Relaxed surfaces of Ga3AuNi4 (Cmmm)

Miller indices refer to the conventional cell with roughly a = 7.7 Å, b = 6.7 Å, c = 3.8 Å. A slab's termination, or an adsorbate's site, needn't be the most stable one. Unless it was free, the lattice is the bulk crystal's, which may come from another functional.

A (221) slab (5 Au, 15 Ga and 20 Ni atoms), relaxed in r2SCAN:
40
Lattice="5.1235 0 0 0.9015 9.2302 0 0 0 22.9746" pbc="T T F"
Ga 5.039 3.217 7.123
Ga 1.577 5.623 7.129
Au 3.016 7.888 7.141
Ga 3.46 0.89 7.164
Ni 0.783 0.965 7.327
Ni 2.497 3.368 7.32
Ni 4.116 5.44 7.476
Ni 5.565 7.844 7.469
Ni 0.867 4.228 9.227
Au 2.127 1.863 9.363
Ni 4.666 1.873 9.416
Ga 3.51 4.134 9.436
Ni 2.539 6.529 9.365
Ga 5.113 6.453 9.395
Ga 1.569 8.826 9.358
Ni 4.14 8.677 9.554
Ga 0.699 2.835 11.414
Ni 0.902 7.493 11.356
Ni 1.66 0.481 11.487
Ga 4.222 0.481 11.487
Au 2.111 5.096 11.487
Ni 4.673 5.096 11.487
Ni 3.32 2.699 11.619
Ga 3.523 7.358 11.56
Ni 5.205 1.516 13.421
Ga 0.712 6.059 13.539
Ga 2.653 1.366 13.616
Ni 1.683 3.663 13.61
Ga 4.233 3.74 13.58
Au 2.095 8.33 13.611
Ni 4.68 8.32 13.558
Ni 3.355 5.964 13.748
Ni 3.78 2.348 15.506
Ni 5.229 4.753 15.498
Ni 3.439 9.227 15.648
Ni 1.725 6.824 15.654
Ga 4.984 0.073 15.81
Au 1.206 2.304 15.833
Ga 2.645 4.57 15.846
Ga 4.306 6.976 15.852

A (221) slab with H added as an adsorbate (10 Au, 30 Ga, 1 H and 40 Ni atoms), relaxed in r2SCAN with the first 46 atoms held:
81
Lattice="-4.222 9.2302 0 -10.247 0 0 0 0 22.9746" pbc="T T F"
Ga -6.787 0.89 5.914
Ga -1.664 0.89 5.914
Ga -10.331 3.217 5.873
Ga -5.208 3.217 5.873
Ga -8.67 5.623 5.879
Ga -3.547 5.623 5.879
Au -12.354 7.888 5.891
Au -7.231 7.888 5.891
Ni -9.464 0.965 6.077
Ni -4.34 0.965 6.077
Ni -7.75 3.368 6.07
Ni -2.627 3.368 6.07
Ni -11.254 5.44 6.226
Ni -6.131 5.44 6.226
Ni -9.805 7.844 6.219
Ni -4.682 7.844 6.219
Ni -9.38 4.228 7.977
Ni -4.256 4.228 7.977
Au -8.12 1.863 8.113
Au -2.997 1.863 8.113
Ni -12.831 6.529 8.115
Ga -10.258 6.453 8.145
Ni -7.708 6.529 8.115
Ga -5.134 6.453 8.145
Ga -13.801 8.826 8.108
Ga -8.678 8.826 8.108
Ni -10.705 1.873 8.166
Ni -5.581 1.873 8.166
Ga -11.86 4.134 8.186
Ga -6.737 4.134 8.186
Ni -11.23 8.677 8.304
Ni -6.107 8.677 8.304
Ni -9.345 7.493 10.106
Ni -4.222 7.493 10.106
Ni -8.587 0.481 10.237
Ga -6.025 0.481 10.237
Ni -3.463 0.481 10.237
Ga -0.902 0.481 10.237
Ga -9.548 2.835 10.164
Ga -4.424 2.835 10.164
Ni -10.698 5.096 10.237
Au -8.136 5.096 10.237
Ni -5.574 5.096 10.237
Au -3.013 5.096 10.237
Ga -11.848 7.358 10.31
Ga -6.724 7.358 10.31
Ni -6.916 2.707 10.362
Ni -1.799 2.699 10.366
Ni -10.147 1.512 12.172
Ni -5.045 1.504 12.18
Ga -11.124 3.735 12.322
Ga -6.004 3.721 12.347
Ga -9.527 6.052 12.293
Ga -4.395 6.051 12.293
Ni -10.671 8.324 12.315
Au -8.129 8.314 12.343
Ni -5.547 8.31 12.306
Ga -7.586 1.365 12.354
Ga -2.46 1.358 12.364
Ni -8.549 3.644 12.358
Ni -3.421 3.651 12.359
Au -13.248 8.335 12.377
Ni -12.001 5.955 12.494
Ni -6.874 5.951 12.484
Ni -1.341 2.361 14.248
Ni -10.146 4.748 14.248
Ni -6.471 2.301 14.299
Ni -5.023 4.748 14.254
Ni -7.675 0.02 14.429
Ni -8.524 6.838 14.402
Ni -3.404 6.826 14.405
Ni -6.821 9.219 14.392
Ga -5.209 0.042 14.534
Ga -0.167 0.077 14.518
Au -9.077 2.335 14.64
Au -3.907 2.308 14.582
Ga -7.602 4.592 14.563
Ga -2.477 4.578 14.587
Ga -11.074 6.969 14.602
Ga -5.947 6.971 14.598
H -7.476 1.393 15.333

A (221) slab with Cl added as an adsorbate (10 Au, 1 Cl, 30 Ga and 40 Ni atoms), relaxed in r2SCAN with the first 46 atoms held:
81
Lattice="-4.222 9.2302 0 -10.247 0 0 0 0 22.9746" pbc="T T F"
Ga -6.787 0.89 5.914
Ga -1.664 0.89 5.914
Ga -10.331 3.217 5.873
Ga -5.208 3.217 5.873
Ga -8.67 5.623 5.879
Ga -3.547 5.623 5.879
Au -12.354 7.888 5.891
Au -7.231 7.888 5.891
Ni -9.464 0.965 6.077
Ni -4.34 0.965 6.077
Ni -7.75 3.368 6.07
Ni -2.627 3.368 6.07
Ni -11.254 5.44 6.226
Ni -6.131 5.44 6.226
Ni -9.805 7.844 6.219
Ni -4.682 7.844 6.219
Ni -9.38 4.228 7.977
Ni -4.256 4.228 7.977
Au -8.12 1.863 8.113
Au -2.997 1.863 8.113
Ni -12.831 6.529 8.115
Ga -10.258 6.453 8.145
Ni -7.708 6.529 8.115
Ga -5.134 6.453 8.145
Ga -13.801 8.826 8.108
Ga -8.678 8.826 8.108
Ni -10.705 1.873 8.166
Ni -5.581 1.873 8.166
Ga -11.86 4.134 8.186
Ga -6.737 4.134 8.186
Ni -11.23 8.677 8.304
Ni -6.107 8.677 8.304
Ni -9.345 7.493 10.106
Ni -4.222 7.493 10.106
Ni -8.587 0.481 10.237
Ga -6.025 0.481 10.237
Ni -3.463 0.481 10.237
Ga -0.902 0.481 10.237
Ga -9.548 2.835 10.164
Ga -4.424 2.835 10.164
Ni -10.698 5.096 10.237
Au -8.136 5.096 10.237
Ni -5.574 5.096 10.237
Au -3.013 5.096 10.237
Ga -11.848 7.358 10.31
Ga -6.724 7.358 10.31
Ni -6.935 2.69 10.381
Ni -1.801 2.693 10.365
Ni -10.158 1.516 12.164
Ni -5.027 1.51 12.162
Ni -8.522 3.639 12.342
Ga -11.119 3.742 12.309
Ga -5.983 3.728 12.326
Ga -9.503 6.037 12.274
Ga -4.362 6.054 12.339
Ni -10.69 8.323 12.302
Au -8.151 8.313 12.336
Ni -5.563 8.298 12.308
Ga -7.572 1.331 12.412
Ga -2.474 1.347 12.373
Ni -3.411 3.638 12.358
Au -13.277 8.348 12.437
Ni -6.857 5.95 12.464
Ni -12.003 5.963 12.483
Ni -1.357 2.405 14.235
Ni -10.088 4.714 14.233
Ni -6.449 2.363 14.262
Ni -5.012 4.725 14.259
Ni -8.454 6.793 14.385
Ni -6.893 9.165 14.413
Ga -0.326 0.194 14.473
Ni -3.318 6.77 14.482
Ga -10.928 6.925 14.498
Ni -11.818 9.162 14.492
Ga -5.204 0.06 14.58
Au -9.034 2.283 14.554
Au -3.915 2.301 14.592
Ga -7.565 4.551 14.591
Ga -2.458 4.554 14.6
Ga -5.943 6.943 14.585
Cl -13.165 8.316 16.212

A (221) slab with Cl added as an adsorbate (10 Au, 1 Cl, 30 Ga and 40 Ni atoms), relaxed in r2SCAN with the first 46 atoms held:
81
Lattice="-4.222 9.2302 0 -10.247 0 0 0 0 22.9746" pbc="T T F"
Ga -6.787 0.89 5.914
Ga -1.664 0.89 5.914
Ga -10.331 3.217 5.873
Ga -5.208 3.217 5.873
Ga -8.67 5.623 5.879
Ga -3.547 5.623 5.879
Au -12.354 7.888 5.891
Au -7.231 7.888 5.891
Ni -9.464 0.965 6.077
Ni -4.34 0.965 6.077
Ni -7.75 3.368 6.07
Ni -2.627 3.368 6.07
Ni -11.254 5.44 6.226
Ni -6.131 5.44 6.226
Ni -9.805 7.844 6.219
Ni -4.682 7.844 6.219
Ni -9.38 4.228 7.977
Ni -4.256 4.228 7.977
Au -8.12 1.863 8.113
Au -2.997 1.863 8.113
Ni -12.831 6.529 8.115
Ga -10.258 6.453 8.145
Ni -7.708 6.529 8.115
Ga -5.134 6.453 8.145
Ga -13.801 8.826 8.108
Ga -8.678 8.826 8.108
Ni -10.705 1.873 8.166
Ni -5.581 1.873 8.166
Ga -11.86 4.134 8.186
Ga -6.737 4.134 8.186
Ni -11.23 8.677 8.304
Ni -6.107 8.677 8.304
Ni -9.345 7.493 10.106
Ni -4.222 7.493 10.106
Ni -8.587 0.481 10.237
Ga -6.025 0.481 10.237
Ni -3.463 0.481 10.237
Ga -0.902 0.481 10.237
Ga -9.548 2.835 10.164
Ga -4.424 2.835 10.164
Ni -10.698 5.096 10.237
Au -8.136 5.096 10.237
Ni -5.574 5.096 10.237
Au -3.013 5.096 10.237
Ga -11.848 7.358 10.31
Ga -6.724 7.358 10.31
Ni -6.928 2.702 10.359
Ni -1.797 2.702 10.382
Ni -5.021 1.499 12.145
Ni -10.162 1.503 12.181
Ga -5.997 3.721 12.311
Ga -9.522 6.029 12.32
Ga -4.41 6.057 12.283
Au -13.248 8.316 12.342
Ni -10.668 8.301 12.285
Au -8.132 8.314 12.341
Ni -5.546 8.305 12.313
Ga -7.568 1.353 12.351
Ga -2.436 1.357 12.407
Ni -8.556 3.644 12.356
Ga -11.119 3.72 12.377
Ni -3.399 3.657 12.381
Ni -6.874 5.947 12.493
Ni -12.02 5.911 12.567
Ni -6.435 2.331 14.242
Ni -5.095 4.753 14.243
Ni -1.287 2.293 14.341
Ni -10.051 4.735 14.301
Ni -8.481 6.847 14.413
Ni -3.456 6.905 14.409
Ni -11.883 9.212 14.375
Ni -6.837 9.196 14.41
Ga -0.146 0.05 14.536
Ga -5.232 0.04 14.57
Au -8.968 2.237 14.562
Au -3.913 2.284 14.557
Ga -7.577 4.558 14.587
Ga -2.691 4.668 14.592
Ga -11.034 6.991 14.556
Ga -5.96 6.974 14.618
Cl -11.327 3.816 16.18
